Relaxed point defects in LiCu3TiSe4 (P-43m)

Each is one defect in a periodic cell, named by the atoms that it adds and removes. Nearby atoms may have rearranged, and its site needn't be the most stable one. Unless it was free, the lattice is the bulk crystal's, which may come from another functional.

Se in place of one Li atom (Cu18Li5Se25Ti6, charge +2, atomic moments summing to 0.8 μB), relaxed in r2SCAN+rVV10:
54
Lattice="-5.6723 -5.6723 5.6723 -5.6723 5.6723 5.6723 -5.6723 0 -11.3445" pbc="T T T"
Se -9.908 4.218 -7.091
Se -7.152 1.51 -6.964
Cu -8.426 -2.754 -5.719
Li -11.267 -0.022 -5.734
Li -5.621 -0.043 -5.712
Cu -8.545 2.919 -5.638
Se -9.649 -4.301 -4.345
Se -12.679 3.99 -4.321
Se -7.08 -1.421 -4.217
Se -12.825 -1.277 -4.189
Se -9.881 1.444 -4.23
Cu -11.314 -2.966 -2.987
Ti -14.146 -2.853 -2.863
Ti -8.425 -2.857 -2.871
Cu -8.55 -0.03 -2.854
Cu -2.844 -0.019 -2.888
Ti -14.133 2.751 -2.88
Cu -11.299 2.772 -2.781
Ti -8.465 2.797 -2.833
Cu -5.646 2.757 -2.788
Se -9.947 -1.555 -1.551
Se -4.204 -1.469 -1.484
Se -7.082 -4.214 -1.439
Se -12.78 1.421 -1.427
Se -7.134 1.38 -1.447
Se -9.845 4.182 -1.444
Cu -8.545 -2.855 -0.05
Li -11.295 -0.058 -0.015
Li -5.633 -0.037 -0.048
Cu -8.494 2.78 -0.002
Se -1.242 1.23 1.22
Se -9.9 -4.237 1.421
Se -7.166 -1.413 1.378
Se -7.118 4.195 1.431
Se -12.733 -1.477 1.49
Se -9.888 1.403 1.459
Se -4.384 1.509 1.489
Ti -8.482 -2.852 2.746
Cu -5.628 -2.736 2.707
Cu -2.701 -0.029 2.697
Cu -11.312 2.817 2.813
Ti -8.497 2.801 2.81
Cu -14.108 -0.027 2.874
Cu -8.51 -0.032 2.878
Cu -5.693 2.9 2.914
Se -6.985 -4.268 3.975
Se -4.114 -1.394 4.099
Se -7.123 1.431 4.231
Se -9.815 -1.566 4.267
Cu -8.373 -2.945 5.642
Li -11.327 -0.063 5.625
Cu -8.552 2.787 5.641
Se -9.911 1.421 7.103
Cu -8.589 -0.014 8.589

Se in place of one Li atom (Cu18Li5Se25Ti6, charge -2, atomic moments summing to 0.8 μB), loosely relaxed in r2SCAN+rVV10:
54
Lattice="-5.6723 -5.6723 5.6723 -5.6723 5.6723 5.6723 -5.6723 0 -11.3445" pbc="T T T"
Cu -8.226 0.083 -8.585
Ti -8.38 -2.727 -8.49
Se -9.575 -1.216 -7.064
Se -7.007 1.54 -7.093
Se -9.93 4.186 -7.026
Li -11.315 -0.092 -5.671
Li -5.682 -0.073 -5.67
Cu -8.464 -2.839 -5.61
Cu -8.495 2.819 -5.637
Se -4.342 1.466 -4.268
Se -12.632 4.245 -4.294
Se -9.879 -4.226 -4.189
Se -9.841 1.365 -4.222
Se -7.035 -1.545 -4.144
Se -12.824 -1.265 -4.055
Cu -3.309 -0.29 -3.073
Cu -11.3 2.777 -2.893
Ti -8.479 -2.905 -2.775
Ti -14.161 -2.783 -2.753
Cu -11.294 -2.753 -2.844
Cu -8.433 -0.063 -2.822
Ti -8.481 2.771 -2.82
Cu -14.298 0.082 -2.67
Se -4.311 -1.645 -1.398
Se -9.824 -1.461 -1.403
Se -7.084 1.387 -1.437
Se -12.757 1.479 -1.405
Se -9.912 4.125 -1.438
Li -11.392 -0.089 -0.038
Cu -8.639 2.611 -0.029
Cu -8.495 -2.904 0.054
Li -5.61 -0.038 0.073
Se -7.222 3.983 1.328
Se -7.115 -1.477 1.435
Se -12.805 -1.465 1.491
Se -9.942 1.272 1.492
Se -4.162 1.458 1.503
Cu -11.328 -2.83 2.874
Cu -5.468 -2.415 2.886
Cu -8.481 -0.116 2.864
Cu -14.233 -0.05 2.865
Cu -11.365 2.624 2.9
Ti -8.539 2.687 2.858
Cu -5.67 2.795 2.872
Ti -8.384 -3.042 2.979
Se -6.894 -5.159 3.337
Se -9.938 -1.438 4.249
Se -12.833 1.316 4.309
Se -7.097 1.373 4.253
Se -6.623 -3.394 4.872
Cu -8.388 2.84 5.699
Cu -8.64 -2.614 5.852
Li -11.286 -0.025 5.899
Se -9.841 1.611 7.201

Se in place of one Cu atom (Cu17Li6Se25Ti6, charge +1), loosely relaxed in r2SCAN+rVV10:
54
Lattice="-5.6723 -5.6723 5.6723 -5.6723 5.6723 5.6723 -5.6723 0 -11.3445" pbc="T T T"
Se -7.113 -1.416 -9.871
Se -7.946 1.016 -6.729
Li -5.676 0.125 -5.762
Cu -8.479 -2.817 -5.701
Li -11.321 0.01 -5.677
Cu -8.772 2.963 -5.573
Se -9.78 -4.219 -4.245
Se -7.06 -1.441 -4.242
Se -9.986 1.491 -4.085
Ti -14.027 -2.825 -2.864
Cu -8.452 0.038 -2.863
Cu -2.819 0.02 -2.871
Ti -8.424 -2.815 -2.849
Ti -8.478 2.869 -2.807
Cu -11.358 2.929 -2.706
Se -11.749 -3.579 -2.008
Se -4.176 -1.431 -1.473
Se -12.796 1.432 -1.456
Se -7.073 1.483 -1.464
Se -9.737 -1.399 -1.438
Se -9.818 4.288 -1.418
Cu -8.404 -2.811 -0.025
Li -16.979 0.023 -0.019
Li -11.275 0.002 -0.006
Li -5.624 0.006 -0.023
Cu -8.449 2.869 -0.001
Se -9.839 -4.199 1.386
Se -12.806 -1.466 1.389
Se -7.068 -1.427 1.446
Se -9.84 1.474 1.422
Se -4.21 1.545 1.377
Se -7.074 4.254 1.436
Cu -3.101 -0.111 2.654
Cu -5.692 -2.921 2.77
Cu -11.326 -2.846 2.752
Ti -8.486 -2.811 2.803
Cu -14.102 0.027 2.808
Cu -8.471 0.026 2.818
Cu -11.277 2.855 2.805
Ti -8.451 2.861 2.814
Cu -5.616 2.856 2.813
Se -9.91 -1.431 4.137
Se -7.135 -4.212 4.214
Se -4.306 -1.561 4.187
Se -12.708 1.468 4.195
Se -7.069 1.475 4.203
Cu -8.526 -2.756 5.622
Li -11.298 -0.017 5.644
Cu -8.455 2.87 5.647
Se -7.186 -1.356 6.994
Se -9.864 1.467 7.054
Cu -8.496 0.009 8.418
Ti -8.497 2.805 8.479
Se -9.871 -1.394 9.8

Se in place of one Ti atom (Cu18Li6Se25Ti5, charge +2, atomic moments summing to 1.6 μB), loosely relaxed in r2SCAN+rVV10:
54
Lattice="-5.6723 -5.6723 5.6723 -5.6723 5.6723 5.6723 -5.6723 0 -11.3445" pbc="T T T"
Se -7.176 1.468 -7.118
Cu -8.556 2.869 -5.672
Li -11.343 -5.645 -5.595
Cu -8.434 -2.672 -5.646
Li -5.738 -0.053 -5.626
Se -9.804 -4.091 -4.332
Se -7.098 -1.465 -4.176
Se -12.802 -1.435 -4.211
Se -9.92 1.461 -4.232
Cu -5.708 -2.783 -2.893
Cu -8.468 -0.055 -2.937
Cu -2.821 -0.002 -2.857
Ti -8.51 2.803 -2.853
Cu -11.355 2.87 -2.869
Cu -11.354 -2.754 -2.843
Cu -14.152 0.015 -2.786
Se -9.613 -3.972 -1.74
Se -4.215 -1.459 -1.472
Se -9.876 -1.271 -1.485
Se -7.117 1.427 -1.488
Se -9.878 4.19 -1.457
Se -12.779 1.529 -1.429
Cu -8.424 -2.772 -0.085
Li -11.389 0.019 0.03
Li -5.648 -0.006 -0.026
Cu -8.479 2.822 -0.008
Se -12.79 -1.462 1.446
Se -7.106 -1.457 1.424
Se -1.472 -1.441 1.432
Se -9.899 1.467 1.43
Se -4.238 1.469 1.445
Se -9.893 -4.201 1.454
Se -7.114 4.191 1.459
Cu -5.666 -2.869 2.789
Ti -8.488 -2.833 2.837
Ti -2.842 -2.825 2.82
Cu -14.062 0.001 2.827
Cu -8.521 -0.011 2.789
Cu -2.856 0.012 2.816
Ti -8.506 2.814 2.837
Ti -2.876 2.859 2.829
Cu -11.341 -2.821 2.855
Cu -5.683 2.817 2.86
Se -7.111 -4.227 4.206
Se -9.868 -1.457 4.218
Se -4.252 -1.457 4.187
Se -7.134 1.423 4.213
Se -12.579 1.459 4.215
Cu -8.486 -2.853 5.671
Li -11.329 -0.062 5.733
Li -5.672 -0.006 5.651
Cu -8.51 2.835 5.653
Se -9.857 1.433 7.12
Se -9.923 -1.428 9.889

Se in place of one Ti atom (Cu18Li6Se25Ti5, charge -2), loosely relaxed in r2SCAN+rVV10:
54
Lattice="-5.6723 -5.6723 5.6723 -5.6723 5.6723 5.6723 -5.6723 0 -11.3445" pbc="T T T"
Se -7.124 -1.449 -9.882
Ti -8.506 -2.822 -8.49
Se -7.122 1.488 -7.183
Se -9.879 -1.431 -7.121
Li -11.289 0.01 -5.68
Li -5.693 -0.036 -5.659
Cu -8.52 2.811 -5.699
Cu -8.487 -2.796 -5.603
Se -10.01 -4.318 -4.522
Se -7.082 -1.41 -4.257
Se -9.875 1.432 -4.235
Cu -5.73 -2.801 -2.86
Cu -11.307 -2.737 -2.949
Cu -11.327 2.816 -2.854
Cu -8.492 -0.09 -2.849
Cu -14.154 0.023 -2.846
Cu -2.836 0.024 -2.831
Ti -8.5 2.803 -2.846
Cu -5.654 2.816 -2.832
Se -9.191 -3.54 -2.155
Se -4.214 -1.435 -1.46
Se -7.108 1.435 -1.47
Se -12.799 1.485 -1.455
Se -9.86 4.198 -1.48
Se -10.027 -1.164 -1.334
Li -5.663 0.008 -0.063
Cu -8.418 -2.712 -0.049
Cu -8.481 2.824 -0.011
Li -11.473 0.133 0.143
Se -9.85 -4.18 1.436
Se -12.78 -1.496 1.425
Se -7.077 -1.396 1.444
Se -4.225 1.464 1.411
Se -9.873 1.49 1.462
Se -7.123 4.218 1.464
Ti -8.482 -2.809 2.8
Cu -5.652 -2.793 2.825
Cu -14.105 0.002 2.75
Cu -8.488 0.027 2.822
Cu -2.855 0.021 2.823
Cu -5.664 2.828 2.833
Ti -8.51 2.847 2.852
Se -7.103 -4.19 4.194
Se -9.873 -1.44 4.195
Se -7.108 1.458 4.245
Se -12.502 1.358 4.329
Cu -8.496 -2.822 5.641
Li -5.787 5.55 5.58
Cu -8.507 2.869 5.673
Li -11.262 -0.111 5.783
Se -7.128 -1.41 7.071
Se -9.887 1.47 7.123
Ti -8.495 -2.822 8.464
Se -9.874 -1.452 9.863

Se in place of one Ti atom (Cu18Li6Se25Ti5, charge -4), loosely relaxed in r2SCAN+rVV10:
54
Lattice="-5.6723 -5.6723 5.6723 -5.6723 5.6723 5.6723 -5.6723 0 -11.3445" pbc="T T T"
Se -7.099 1.387 -7.213
Li -5.617 -0.068 -5.763
Cu -8.511 -2.809 -5.714
Cu -8.535 2.717 -5.733
Se -9.803 -4.383 -4.391
Se -6.928 -1.51 -4.403
Se -9.894 1.301 -4.271
Se -12.688 4.149 -4.25
Cu -11.319 -3.061 -3.058
Cu -8.372 -0.181 -3.044
Cu -2.75 -0.01 -2.926
Ti -8.513 2.693 -2.875
Cu -5.676 2.709 -2.945
Ti -14.125 2.773 -2.877
Cu -11.32 2.691 -2.848
Cu -5.69 -2.642 -2.636
Se -9.621 -1.909 -1.882
Se -7.117 1.322 -1.502
Se -12.801 1.376 -1.477
Se -9.872 4.1 -1.487
Se -4.065 -1.378 -1.385
Cu -8.298 -3.082 -0.191
Se -10.108 -0.516 -0.074
Li -16.94 -0.007 -0.068
Li -5.674 -0.038 -0.092
Cu -8.45 2.791 -0.015
Se -9.818 -4.289 1.329
Se -7.036 -1.514 1.315
Se -4.174 1.385 1.336
Se -12.873 -1.582 1.406
Se -7.013 4.186 1.388
Li -12.733 1.472 1.501
Se -9.937 1.694 1.569
Cu -8.547 -0.016 2.642
Ti -8.454 -2.861 2.661
Cu -5.616 -2.849 2.722
Cu -2.79 -0.061 2.744
Ti -2.786 2.764 2.744
Cu -14.212 -0.096 2.838
Cu -5.616 2.739 2.763
Ti -8.426 2.868 2.851
Se -7.058 -4.226 4.121
Se -9.869 -1.527 4.074
Se -4.188 -1.483 4.132
Se -12.572 1.219 4.121
Se -4.185 4.132 4.141
Se -7.067 1.347 4.156
Cu -8.478 -2.861 5.553
Li -11.246 -0.083 5.576
Li -5.624 -0.097 5.608
Cu -8.384 2.783 5.641
Se -7.086 -1.525 7.034
Se -9.826 1.396 7.045
Cu -8.458 -0.064 8.448

Se in place of one Ti atom (Cu18Li6Se25Ti5, charge -6), loosely relaxed in r2SCAN+rVV10:
54
Lattice="-5.6723 -5.6723 5.6723 -5.6723 5.6723 5.6723 -5.6723 0 -11.3445" pbc="T T T"
Se -7.408 1.386 -7.069
Cu -8.46 -2.707 -5.665
Li -5.66 -0.034 -5.67
Li -11.277 -0.042 -5.637
Cu -8.583 2.952 -5.644
Se -9.936 -4.187 -4.578
Se -7.058 -1.356 -4.314
Se -9.876 1.446 -4.286
Se -12.673 -1.464 -4.176
Se -12.787 4.202 -4.219
Se -4.345 1.339 -3.867
Cu -11.003 -2.742 -2.866
Cu -5.677 -2.692 -2.942
Cu -8.424 -0.02 -2.917
Cu -11.402 2.65 -2.89
Ti -8.55 2.839 -2.802
Cu -2.784 -0.018 -2.655
Se -12.875 1.421 -1.454
Se -4.16 -1.487 -1.383
Se -9.953 -1.001 -1.436
Se -7.091 1.465 -1.442
Se -9.916 -4.283 -1.312
Se -10.054 3.858 -1.339
Cu -8.409 -2.642 -0.414
Li -5.686 -0.021 -0.068
Li -11.419 0.033 0.08
Cu -8.485 2.716 0.051
Se -7.149 -1.476 1.314
Se -4.229 1.485 1.308
Se -12.885 -1.315 1.541
Se -9.861 1.425 1.511
Se -7.144 4.236 1.453
Cu -5.694 -2.829 2.727
Cu -2.975 -0.009 2.749
Cu -14.034 0.548 2.716
Ti -8.503 -2.867 2.797
Cu -8.413 -0.023 2.808
Cu -5.657 2.829 2.758
Cu -11.388 -2.715 2.945
Ti -8.495 2.806 2.87
Se -4.286 -1.452 4.135
Se -7.024 -4.184 4.235
Se -7.017 1.41 4.217
Se -12.378 1.506 4.244
Se -9.795 -1.398 4.252
Li -11.351 -0.056 5.643
Cu -8.392 -2.776 5.663
Cu -8.435 2.769 5.676
Li -5.666 5.643 5.662
Se -9.889 1.416 7.073
Ti -8.493 -2.85 8.477
Cu -8.502 -0.027 8.451
Ti -8.534 2.809 8.508
Se -9.941 -1.424 9.823

Se in place of one Ti atom (Cu18Li6Se25Ti5, charge +1, atomic moments summing to 0.8 μB), loosely relaxed in r2SCAN+rVV10:
54
Lattice="-5.6723 -5.6723 5.6723 -5.6723 5.6723 5.6723 -5.6723 0 -11.3445" pbc="T T T"
Li -5.667 0.02 -11.264
Se -7.182 1.472 -7.126
Li -5.721 -0.041 -5.66
Cu -8.56 2.867 -5.67
Cu -8.405 -2.692 -5.644
Se -9.794 -4.103 -4.348
Se -7.084 -1.413 -4.223
Se -9.891 1.43 -4.23
Cu -5.719 -2.755 -2.905
Cu -8.447 -0.102 -2.893
Cu -11.349 2.835 -2.878
Cu -11.35 -2.746 -2.85
Cu -14.155 0.008 -2.814
Cu -2.821 0.004 -2.849
Ti -8.508 2.782 -2.842
Cu -5.67 2.841 -2.802
Se -9.624 -3.962 -1.741
Se -4.217 -1.448 -1.466
Se -7.122 1.43 -1.456
Se -9.884 4.18 -1.466
Se -9.899 -1.252 -1.449
Se -12.781 1.487 -1.448
Cu -8.433 -2.766 -0.081
Li -5.654 -0.007 -0.024
Cu -8.484 2.83 -0.002
Li -11.408 0.027 0.057
Se -7.106 -1.458 1.43
Se -1.464 -1.452 1.433
Se -9.9 1.473 1.429
Se -4.239 1.468 1.438
Se -9.892 -4.202 1.463
Se -12.793 -1.472 1.456
Se -7.12 4.206 1.459
Cu -5.662 -2.861 2.807
Ti -8.489 -2.832 2.842
Cu -14.074 0.001 2.828
Cu -8.521 -0.007 2.789
Cu -2.853 0.009 2.806
Ti -8.516 2.825 2.836
Cu -5.687 2.822 2.855
Se -7.11 -4.226 4.215
Se -9.87 -1.45 4.22
Se -4.229 -1.453 4.198
Se -7.137 1.427 4.213
Se -12.584 1.479 4.196
Li -5.662 -0.003 5.65
Cu -8.49 -2.849 5.666
Li -11.347 -0.048 5.719
Cu -8.515 2.838 5.657
Se -7.127 -1.44 7.116
Se -9.87 1.434 7.114
Ti -8.549 -2.811 8.493
Ti -8.51 2.831 8.5
Se -9.918 -1.428 9.887

Se in place of one Ti atom (Cu18Li6Se25Ti5, charge -1, atomic moments summing to 0.8 μB), loosely relaxed in r2SCAN+rVV10:
54
Lattice="-5.6723 -5.6723 5.6723 -5.6723 5.6723 5.6723 -5.6723 0 -11.3445" pbc="T T T"
Se -7.119 -1.447 -9.888
Ti -8.505 -2.822 -8.502
Se -7.128 1.482 -7.172
Se -9.879 -1.435 -7.129
Li -11.304 0.004 -5.686
Li -5.69 -0.027 -5.663
Cu -8.525 2.815 -5.697
Cu -8.459 -2.766 -5.596
Se -9.96 -4.276 -4.514
Se -7.092 -1.419 -4.241
Se -9.88 1.429 -4.232
Cu -5.737 -2.777 -2.882
Cu -11.327 -2.742 -2.94
Cu -8.477 -0.108 -2.866
Cu -11.329 2.823 -2.858
Cu -14.165 0.021 -2.84
Cu -2.826 0.022 -2.839
Ti -8.502 2.799 -2.845
Cu -5.656 2.818 -2.824
Se -9.225 -3.575 -2.121
Se -4.208 -1.434 -1.462
Se -7.113 1.432 -1.464
Se -12.798 1.485 -1.461
Se -9.862 4.2 -1.481
Se -9.997 -1.18 -1.366
Cu -8.425 -2.726 -0.025
Li -5.66 0.002 -0.047
Cu -8.481 2.833 -0.012
Li -11.46 0.128 0.127
Se -9.858 -4.187 1.445
Se -12.777 -1.503 1.424
Se -4.227 1.462 1.418
Se -7.085 -1.403 1.453
Se -9.872 1.488 1.456
Se -7.118 4.221 1.457
Cu -14.098 -0.013 2.747
Ti -8.487 -2.812 2.816
Cu -5.653 -2.805 2.824
Cu -8.498 0.024 2.827
Cu -2.845 0.019 2.819
Ti -8.504 2.848 2.846
Cu -5.667 2.828 2.831
Se -7.106 -4.193 4.201
Se -9.878 -1.443 4.205
Se -7.112 1.457 4.236
Se -12.511 1.392 4.283
Cu -8.5 -2.828 5.649
Li -5.768 5.575 5.585
Cu -8.501 2.864 5.669
Li -11.263 -0.09 5.767
Se -7.137 -1.413 7.079
Se -9.883 1.472 7.12
Ti -8.507 -2.823 8.473
Se -9.882 -1.451 9.869

Se in place of one Ti atom (Cu18Li6Se25Ti5, charge -3, atomic moments summing to 0.8 μB), loosely relaxed in r2SCAN+rVV10:
54
Lattice="-5.6723 -5.6723 5.6723 -5.6723 5.6723 5.6723 -5.6723 0 -11.3445" pbc="T T T"
Se -9.832 -1.5 -7.179
Se -7.077 1.414 -7.22
Li -5.586 -0.024 -5.791
Cu -8.469 -2.825 -5.715
Li -11.274 -0.095 -5.713
Cu -8.451 2.818 -5.738
Se -6.844 -1.539 -4.454
Se -9.783 -4.426 -4.441
Se -9.838 1.377 -4.34
Se -12.704 4.14 -4.239
Cu -11.355 -3.133 -3.177
Cu -8.254 -0.093 -3.206
Cu -14.11 -0.072 -2.902
Cu -2.761 -0.03 -2.914
Cu -11.299 2.683 -2.869
Ti -8.493 2.736 -2.878
Cu -5.668 2.728 -2.927
Ti -14.109 2.753 -2.858
Cu -5.67 -2.706 -2.666
Se -9.661 -1.795 -2.216
Se -12.751 1.346 -1.488
Se -7.111 1.318 -1.525
Se -9.874 4.072 -1.464
Se -4.088 -1.41 -1.4
Cu -8.488 -2.772 -0.256
Se -9.971 -0.843 -0.155
Li -5.692 -0.058 -0.088
Cu -8.482 2.712 -0.002
Se -9.816 -4.28 1.364
Se -6.991 -1.497 1.444
Se -4.198 1.357 1.37
Se -7.056 4.148 1.384
Se -12.835 -1.493 1.467
Li -12.774 1.46 1.52
Se -9.92 1.545 1.589
Ti -8.46 -2.873 2.72
Ti -2.799 2.765 2.74
Cu -5.601 -2.895 2.812
Cu -2.782 -0.066 2.772
Cu -8.472 -0.027 2.784
Cu -5.623 2.753 2.77
Cu -14.243 -0.062 2.909
Ti -8.445 2.839 2.859
Se -9.886 -1.524 4.117
Se -4.176 4.149 4.13
Se -7.087 -4.257 4.16
Se -12.746 1.392 4.214
Se -7.054 1.387 4.203
Cu -8.531 -2.9 5.572
Li -11.345 -0.007 5.559
Cu -8.425 2.783 5.664
Se -7.115 -1.54 6.993
Se -9.84 1.385 7.074
Li -11.288 -0.054 11.281

Se in place of one Ti atom (Cu18Li6Se25Ti5, charge -5, atomic moments summing to 0.8 μB), loosely relaxed in r2SCAN+rVV10:
54
Lattice="-5.6723 -5.6723 5.6723 -5.6723 5.6723 5.6723 -5.6723 0 -11.3445" pbc="T T T"
Se -7.423 1.393 -7.068
Cu -8.454 -2.709 -5.658
Li -11.282 -0.042 -5.646
Li -5.683 0.031 -5.649
Cu -8.61 2.928 -5.636
Se -9.931 -4.209 -4.602
Se -7.052 -1.353 -4.313
Se -12.688 -1.467 -4.185
Se -9.892 1.432 -4.246
Se -12.795 4.208 -4.22
Se -4.333 1.372 -3.873
Cu -11.011 -2.752 -2.905
Cu -5.682 -2.704 -2.943
Cu -8.446 -0.077 -2.89
Cu -11.386 2.712 -2.865
Ti -8.547 2.82 -2.799
Cu -2.792 -0.017 -2.669
Se -9.902 -4.262 -1.368
Se -4.167 -1.491 -1.393
Se -9.973 -1.093 -1.406
Se -12.848 1.445 -1.449
Se -7.115 1.443 -1.432
Se -10.007 3.967 -1.361
Cu -8.373 -2.663 -0.444
Li -5.683 -0.028 -0.057
Cu -8.49 2.757 0.039
Li -11.429 0.035 0.098
Se -7.144 -1.49 1.322
Se -4.234 1.489 1.317
Se -12.879 -1.356 1.535
Se -9.859 1.441 1.491
Se -7.143 4.24 1.459
Cu -5.684 -2.84 2.738
Cu -14.002 0.533 2.671
Ti -8.503 -2.854 2.816
Cu -8.415 -0.018 2.787
Cu -2.977 -0.01 2.752
Cu -5.658 2.834 2.765
Ti -8.496 2.813 2.861
Cu -11.39 -2.73 2.971
Se -4.279 -1.458 4.145
Se -7.04 -4.185 4.23
Se -9.799 -1.389 4.249
Se -7.031 1.418 4.207
Se -12.367 1.473 4.238
Cu -8.409 -2.78 5.663
Li -11.337 -0.062 5.666
Cu -8.441 2.776 5.673
Li -5.682 5.63 5.654
Se -9.873 1.415 7.085
Ti -8.506 -2.845 8.48
Cu -8.477 -0.019 8.467
Ti -8.525 2.815 8.512
Se -9.932 -1.42 9.827

Li in place of one Se atom (Cu18Li7Se23Ti6, charge +1), loosely relaxed in r2SCAN+rVV10:
54
Lattice="-5.6723 -5.6723 5.6723 -5.6723 5.6723 5.6723 -5.6723 0 -11.3445" pbc="T T T"
Se -7.07 -1.379 -9.864
Cu -8.507 0.008 -8.455
Se -7.114 1.464 -7.076
Se -9.848 -1.488 -7.045
Cu -8.369 -2.795 -5.676
Li -11.302 0.015 -5.635
Li -5.614 0.042 -5.633
Cu -8.497 2.877 -5.641
Li -10.518 -4.629 -4.846
Se -12.73 -1.477 -4.184
Se -7.077 -1.436 -4.18
Se -9.859 1.471 -4.195
Ti -14.168 -2.822 -2.797
Ti -8.437 -2.799 -2.776
Cu -14.127 0.009 -2.825
Cu -8.47 0.036 -2.806
Cu -2.824 0.036 -2.798
Ti -14.132 2.851 -2.818
Cu -11.307 2.868 -2.831
Ti -8.481 2.884 -2.822
Cu -11.375 -2.756 -2.672
Se -9.871 4.314 -1.491
Se -7.101 -4.223 -1.437
Se -15.538 -1.377 -1.398
Se -9.833 -1.442 -1.406
Se -4.194 -1.445 -1.426
Se -12.744 1.468 -1.437
Se -7.102 1.505 -1.429
Li -11.319 0.012 0.021
Li -5.667 0.032 0.01
Cu -8.514 2.897 -0.002
Cu -8.445 -2.826 0.056
Se -9.858 -4.17 1.507
Se -12.805 -1.37 1.47
Se -7.056 -1.447 1.501
Se -9.855 1.466 1.45
Se -4.212 1.463 1.496
Se -7.107 4.259 1.475
Cu -8.469 0.016 2.848
Cu -14.241 0.124 2.753
Cu -11.304 2.813 2.85
Ti -8.49 2.845 2.839
Cu -5.638 2.872 2.849
Cu -11.319 -2.765 2.864
Ti -8.446 -2.815 2.893
Cu -5.619 -2.849 2.878
Se -7.086 1.488 4.246
Se -7.045 -4.214 4.312
Se -9.838 -1.428 4.262
Li -6.722 4.604 4.627
Cu -8.487 -2.838 5.719
Li -11.3 0.024 5.692
Cu -8.48 2.86 5.708
Se -9.842 1.464 7.144

Li in place of one Se atom (Cu18Li7Se23Ti6, charge +3), relaxed in r2SCAN+rVV10:
54
Lattice="-5.6723 -5.6723 5.6723 -5.6723 5.6723 5.6723 -5.6723 0 -11.3445" pbc="T T T"
Li -5.584 0.149 -8.872
Se -9.873 -1.445 -7.115
Se -7.078 1.449 -7.092
Cu -8.178 -2.512 -5.862
Cu -8.516 2.878 -5.67
Li -5.604 0.044 -5.55
Se -9.885 1.458 -4.251
Se -12.756 -1.443 -4.209
Se -7.099 -1.421 -4.127
Cu -11.336 2.845 -2.885
Ti -8.503 2.838 -2.871
Ti -8.478 -2.824 -2.803
Cu -14.146 -0.005 -2.82
Cu -8.509 0.049 -2.834
Cu -2.821 0.049 -2.827
Cu -11.506 -2.485 -2.496
Se -4.205 -1.428 -1.455
Se -7.121 1.495 -1.455
Se -9.902 4.28 -1.469
Se -7.059 -4.115 -1.399
Se -15.534 -1.43 -1.442
Se -9.77 -1.412 -1.394
Se -12.749 1.477 -1.448
Li -11.324 0.046 0.026
Li -5.669 0.024 -0.011
Cu -8.482 2.871 -0.009
Cu -8.452 -2.803 0.058
Se -12.771 -1.417 1.446
Se -9.876 1.482 1.424
Se -4.21 1.452 1.449
Se -9.87 -4.16 1.486
Se -7.062 -1.427 1.48
Se -7.104 4.256 1.459
Cu -5.651 -2.859 2.845
Cu -8.501 0.021 2.811
Cu -2.834 -0.005 2.824
Cu -11.304 2.845 2.831
Cu -5.648 2.833 2.822
Ti -2.841 2.83 2.818
Ti -8.498 2.856 2.814
Cu -11.326 -2.779 2.876
Ti -8.462 -2.8 2.876
Cu -13.844 -0.133 3.131
Se -9.853 -1.415 4.249
Se -7.117 1.472 4.204
Se -7.072 -4.193 4.276
Li -6.68 4.664 4.6
Li -5.682 0.019 5.64
Cu -8.565 2.782 5.641
Cu -8.496 -2.838 5.686
Li -11.29 -0.023 5.702
Se -9.881 1.43 7.143
Se -7.134 4.214 7.068
Ti -8.515 2.815 8.495

Li in place of one Se atom (Cu18Li7Se23Ti6, charge -1), relaxed in r2SCAN+rVV10:
54
Lattice="-5.6723 -5.6723 5.6723 -5.6723 5.6723 5.6723 -5.6723 0 -11.3445" pbc="T T T"
Li -5.042 0.194 -8.724
Cu -8.536 -0.068 -8.434
Se -7.102 1.416 -7.137
Se -9.804 -1.66 -6.947
Li -11.343 -0.064 -5.667
Cu -8.549 2.813 -5.685
Cu -8.258 -3.161 -5.573
Li -5.675 -0.022 -5.603
Li -10.726 -3.719 -5.355
Se -12.772 -1.59 -4.223
Se -7.13 -1.384 -4.204
Se -9.874 1.419 -4.235
Ti -8.725 -2.811 -2.956
Cu -11.27 -2.966 -2.881
Ti -14.146 2.774 -2.861
Cu -11.341 2.822 -2.923
Cu -5.789 -2.904 -2.849
Cu -8.5 -0.002 -2.769
Cu -2.892 -0.042 -2.822
Ti -8.526 2.838 -2.833
Se -7.353 -4.305 -1.605
Se -12.732 1.336 -1.608
Se -4.296 -1.504 -1.454
Se -9.919 -1.352 -1.36
Se -7.122 1.477 -1.438
Se -9.963 4.113 -1.397
Cu -8.507 -2.809 -0.042
Li -11.397 0.014 0.02
Li -5.718 -0.032 0.003
Cu -8.528 2.777 0.041
Se -12.809 -1.507 1.405
Se -1.468 -1.421 1.434
Se -9.885 -4.204 1.461
Se -7.087 -1.511 1.507
Se -9.913 1.395 1.495
Se -4.289 1.374 1.523
Se -7.156 4.198 1.464
Cu -13.822 0.654 1.632
Ti -8.49 -2.876 2.88
Cu -5.655 -2.917 2.934
Cu -11.337 -2.822 2.856
Cu -8.497 -0.043 2.876
Ti -8.546 2.806 2.856
Cu -5.709 2.844 2.88
Ti -2.893 2.803 2.875
Se -4.256 4.23 4.245
Se -7.137 -4.329 4.273
Se -9.886 -1.489 4.278
Se -7.142 1.44 4.263
Li -11.483 0.076 5.565
Cu -8.548 -2.956 5.706
Cu -8.543 2.848 5.676
Se -9.921 1.425 7.103
Cu -8.544 -0.08 8.441
